Relaxed surfaces of Pt (Fm-3m)

Miller indices refer to the conventional cell with roughly a = 3.9 Å. A slab's termination, or an adsorbate's site, needn't be the most stable one. Unless it was free, the lattice is the bulk crystal's, which may come from another functional.

A (221) slab (Pt24), relaxed in r2SCAN:
24
Lattice="2.786 0 0 0 8.3581 0 0 0 29.3235" pbc="T T F"
Pt 0 0.184 7.315
Pt 1.393 2.429 7.794
Pt 0 4.63 8.324
Pt 1.393 6.864 8.918
Pt 0 0.9 9.848
Pt 1.393 3.284 10.418
Pt 0 5.6 10.999
Pt 1.393 7.841 11.733
Pt 0 1.825 12.364
Pt 1.393 4.195 12.989
Pt 0 6.512 13.701
Pt 1.393 0.466 14.378
Pt 0 2.784 14.946
Pt 1.393 5.097 15.622
Pt 0 7.413 16.335
Pt 1.393 1.425 16.96
Pt 0 3.768 17.59
Pt 1.393 6.009 18.325
Pt 0 8.325 18.906
Pt 1.393 2.351 19.476
Pt 0 4.745 20.406
Pt 1.393 6.979 21
Pt 0 0.821 21.53
Pt 1.393 3.066 22.009

A (311) slab (Pt26), relaxed in r2SCAN:
26
Lattice="2.786 0 0 0 9.2402 0 0 0 29.6636" pbc="T T F"
Pt 0 9.106 7.389
Pt 0 2.375 8.349
Pt 1.393 6.974 8.265
Pt 0 4.91 9.223
Pt 1.393 0.367 9.652
Pt 1.393 3.012 10.653
Pt 0 7.466 10.659
Pt 1.393 5.448 11.824
Pt 0 0.873 11.908
Pt 1.393 7.956 13.021
Pt 0 3.403 13.059
Pt 1.393 1.263 14.228
Pt 0 5.89 14.264
Pt 1.393 3.777 15.436
Pt 0 8.391 15.4
Pt 0 1.637 16.605
Pt 1.393 6.324 16.643
Pt 0 4.167 17.756
Pt 1.393 8.833 17.84
Pt 1.393 2.029 19.01
Pt 0 6.814 19.005
Pt 1.393 4.673 20.012
Pt 0 0.13 20.441
Pt 0 2.665 21.314
Pt 1.393 7.307 21.399
Pt 0 5.174 22.274

A (221) slab (Pt48), relaxed in r2SCAN:
48
Lattice="2.786 0 0 0 16.7162 0 0 0 29.9802" pbc="T T F"
Pt 0 0.249 7.32
Pt 1.393 2.486 7.828
Pt 1.393 10.829 7.959
Pt 0 4.695 8.425
Pt 0 13.064 8.356
Pt 1.393 15.28 8.926
Pt 1.393 6.911 8.994
Pt 0 9.158 9.56
Pt 0 0.921 9.863
Pt 1.393 3.283 10.465
Pt 1.393 11.591 10.47
Pt 0 13.961 11.001
Pt 0 5.607 11.085
Pt 1.393 7.91 11.656
Pt 1.393 16.209 11.74
Pt 0 1.822 12.396
Pt 0 10.166 12.355
Pt 1.393 4.188 13.036
Pt 1.393 12.51 12.981
Pt 0 6.525 13.686
Pt 0 14.858 13.666
Pt 1.393 8.834 14.332
Pt 1.393 0.467 14.396
Pt 0 2.787 14.981
Pt 0 11.144 14.999
Pt 1.393 5.097 15.648
Pt 1.393 13.463 15.584
Pt 0 7.406 16.294
Pt 0 15.789 16.314
Pt 1.393 9.742 16.945
Pt 1.393 1.42 16.999
Pt 0 3.765 17.625
Pt 0 12.108 17.584
Pt 1.393 14.437 18.24
Pt 1.393 6.02 18.324
Pt 0 8.323 18.895
Pt 0 16.685 18.979
Pt 1.393 2.339 19.511
Pt 1.393 10.647 19.515
Pt 0 13.01 20.117
Pt 0 4.772 20.42
Pt 1.393 7.019 20.986
Pt 1.393 15.366 21.054
Pt 0 0.866 21.624
Pt 0 9.235 21.555
Pt 1.393 3.102 22.021
Pt 1.393 11.444 22.152
Pt 0 13.681 22.66

A (311) slab (Pt13), relaxed in r2SCAN:
13
Lattice="2.786 0 0 -1.393 4.6201 0 0 0 28.4756" pbc="T T F"
Pt 1.392 4.436 7.29
Pt -0.002 2.338 8.139
Pt 1.392 0.414 9.532
Pt 1.392 2.948 10.661
Pt -0.001 0.854 11.869
Pt -0.001 3.367 13.055
Pt 1.393 1.26 14.238
Pt 1.394 3.774 15.42
Pt 0.001 1.666 16.607
Pt 0.001 4.192 17.814
Pt 1.394 2.106 18.944
Pt 0.002 0.182 20.336
Pt 0.001 2.705 21.185
